Relaxed surfaces of RbBaTa2Nb3O9 (P4mm)

Miller indices refer to the conventional cell with roughly a = 4.1 Å, c = 12.3 Å. A slab's termination, or an adsorbate's site, needn't be the most stable one. Unless it was free, the lattice is the bulk crystal's, which may come from another functional.

A (001) slab (1 Ba, 3 Nb, 9 O, 1 Rb and 2 Ta atoms), relaxed in r2SCAN with the first 9 atoms held:
16
Lattice="4.1434 0 0 0 4.1434 0 0 0 26.2152" pbc="T T F"
O 2.072 0 6.7
O 0 2.072 6.7
Ta 0 0 6.835
Nb 2.072 0 8.796
Nb 0 2.072 8.796
O 2.072 2.072 8.844
Nb 0 0 10.839
O 2.072 0 10.934
O 0 2.072 10.934
O 0 0 12.948
Ba 2.072 2.072 12.95
O 2.072 0 14.904
O 0 2.072 14.904
Ta 0 0 15.051
O 0 0 16.882
Rb 2.072 2.072 17.196

A (001) slab with H added as an adsorbate (4 Ba, 1 H, 12 Nb, 36 O, 4 Rb and 8 Ta atoms), relaxed in r2SCAN with the first 28 atoms held:
65
Lattice="8.2868 0 0 0 8.2868 0 0 0 26.2152" pbc="T T F"
Rb 2.072 2.072 6.485
Rb 6.215 2.072 6.485
Rb 2.072 6.215 6.485
Rb 6.215 6.215 6.485
O 0 0 6.798
O 4.143 0 6.798
O 0 4.143 6.798
O 4.143 4.143 6.798
Ta 0 0 8.629
Ta 4.143 0 8.629
Ta 0 4.143 8.629
Ta 4.143 4.143 8.629
O 2.072 0 8.78
O 6.215 0 8.78
O 0 2.072 8.78
O 4.143 2.072 8.78
O 2.072 4.143 8.78
O 6.215 4.143 8.78
O 0 6.215 8.78
O 4.143 6.215 8.78
O 0 0 10.719
O 4.143 0 10.719
O 0 4.143 10.719
O 4.143 4.143 10.719
Ba 2.072 2.072 10.778
Ba 6.215 2.072 10.778
Ba 2.072 6.215 10.778
Ba 6.215 6.215 10.778
O 2.07 0 12.764
Nb 4.141 0 12.835
O 6.212 0 12.764
Nb 8.284 0 12.837
O 4.141 2.072 12.777
O 8.284 2.072 12.763
O 2.069 4.143 12.778
Nb 4.141 4.143 12.836
O 6.213 4.143 12.777
Nb 8.284 4.143 12.835
O 4.141 6.215 12.777
O 8.284 6.214 12.763
Nb 2.071 0 14.895
Nb 6.209 0 14.895
O 2.067 2.071 14.854
Nb 4.139 2.069 14.918
O 6.212 2.071 14.853
Nb 8.283 2.074 14.895
Nb 2.065 4.143 14.919
Nb 6.214 4.143 14.918
O 2.067 6.216 14.854
Nb 4.139 6.218 14.918
O 6.212 6.216 14.853
Nb 8.283 6.212 14.895
Ta 4.139 0 16.889
Ta 4.139 4.143 16.881
Ta 8.282 4.143 16.889
O 2.075 0 16.988
O 6.203 0 16.989
Ta 8.282 0 17.017
O 4.139 2.072 17.007
O 8.282 2.079 16.989
O 2.067 4.143 17.007
O 6.21 4.143 17.006
O 4.139 6.215 17.007
O 8.282 6.208 16.989
H 8.286 0 18.813

A (001) slab with S added as an adsorbate (4 Ba, 12 Nb, 36 O, 4 Rb, 1 S and 8 Ta atoms), relaxed in r2SCAN with the first 28 atoms held:
65
Lattice="8.2868 0 0 0 8.2868 0 0 0 26.2152" pbc="T T F"
Rb 2.072 2.072 6.485
Rb 6.215 2.072 6.485
Rb 2.072 6.215 6.485
Rb 6.215 6.215 6.485
O 0 0 6.798
O 4.143 0 6.798
O 0 4.143 6.798
O 4.143 4.143 6.798
Ta 0 0 8.629
Ta 4.143 0 8.629
Ta 0 4.143 8.629
Ta 4.143 4.143 8.629
O 2.072 0 8.78
O 6.215 0 8.78
O 0 2.072 8.78
O 4.143 2.072 8.78
O 2.072 4.143 8.78
O 6.215 4.143 8.78
O 0 6.215 8.78
O 4.143 6.215 8.78
O 0 0 10.719
O 4.143 0 10.719
O 0 4.143 10.719
O 4.143 4.143 10.719
Ba 2.072 2.072 10.778
Ba 6.215 2.072 10.778
Ba 2.072 6.215 10.778
Ba 6.215 6.215 10.778
Nb 0.001 0.001 12.825
O 2.067 0 12.75
Nb 4.144 0 12.837
O 6.222 0 12.75
O 0 2.067 12.75
O 4.143 2.069 12.781
Nb 0 4.144 12.837
O 2.069 4.143 12.781
O 6.218 4.144 12.781
O 0 6.222 12.75
O 4.144 6.218 12.781
Nb 4.143 4.143 12.85
Nb 2.082 -0.001 14.885
Nb 6.204 -0.001 14.884
Nb 4.143 2.047 14.916
Nb -0.001 2.082 14.885
O 2.065 2.065 14.87
O 6.22 2.065 14.871
Nb 2.047 4.143 14.916
Nb 6.239 4.143 14.916
Nb -0.001 6.204 14.884
O 2.065 6.22 14.871
Nb 4.143 6.239 14.916
O 6.22 6.22 14.872
Ta 4.142 4.142 16.869
Ta 8.285 4.141 16.888
Ta 4.141 8.285 16.888
O 8.285 2.045 16.959
O 4.142 2.066 17.004
O 2.066 4.142 17.004
O 6.219 4.142 17.005
O 4.142 6.219 17.005
O 8.285 6.237 16.963
O 2.045 8.285 16.959
O 6.237 8.285 16.963
Ta 8.284 8.284 17.396
S 0.002 0.002 19.568

A (001) slab (4 Ba, 12 Nb, 36 O, 4 Rb and 8 Ta atoms), relaxed in r2SCAN with the first 28 atoms held:
64
Lattice="8.2868 0 0 0 8.2868 0 0 0 26.2152" pbc="T T F"
Rb 2.072 2.072 6.485
Rb 6.215 2.072 6.485
Rb 2.072 6.215 6.485
Rb 6.215 6.215 6.485
O 0 0 6.798
O 4.143 0 6.798
O 0 4.143 6.798
O 4.143 4.143 6.798
Ta 0 0 8.629
Ta 4.143 0 8.629
Ta 0 4.143 8.629
Ta 4.143 4.143 8.629
O 2.072 0 8.78
O 6.215 0 8.78
O 0 2.072 8.78
O 4.143 2.072 8.78
O 2.072 4.143 8.78
O 6.215 4.143 8.78
O 0 6.215 8.78
O 4.143 6.215 8.78
O 0 0 10.719
O 4.143 0 10.719
O 0 4.143 10.719
O 4.143 4.143 10.719
Ba 2.072 2.072 10.778
Ba 6.215 2.072 10.778
Ba 2.072 6.215 10.778
Ba 6.215 6.215 10.778
Nb 0 0 12.834
O 2.072 0 12.774
Nb 4.143 0 12.834
O 6.215 0 12.774
O 0 2.072 12.774
O 4.143 2.072 12.773
Nb 0 4.143 12.834
O 2.072 4.143 12.773
Nb 4.143 4.143 12.834
O 6.215 4.143 12.774
O 0 6.215 12.774
O 4.143 6.215 12.774
Nb 2.072 0 14.906
Nb 6.215 0 14.906
Nb 0 2.072 14.906
O 2.072 2.072 14.853
Nb 4.143 2.071 14.906
O 6.215 2.072 14.853
Nb 2.071 4.143 14.906
Nb 6.215 4.143 14.906
Nb 0 6.215 14.906
O 2.072 6.215 14.853
Nb 4.143 6.215 14.906
O 6.215 6.215 14.853
Ta 0 0 16.865
Ta 4.143 0 16.865
Ta 0 4.143 16.865
Ta 4.144 4.144 16.864
O 2.072 0 17.001
O 6.215 0 17.002
O 0 2.072 17.001
O 4.143 2.072 17.001
O 2.072 4.143 17.001
O 6.215 4.144 17.002
O 0 6.215 17.002
O 4.144 6.215 17.002
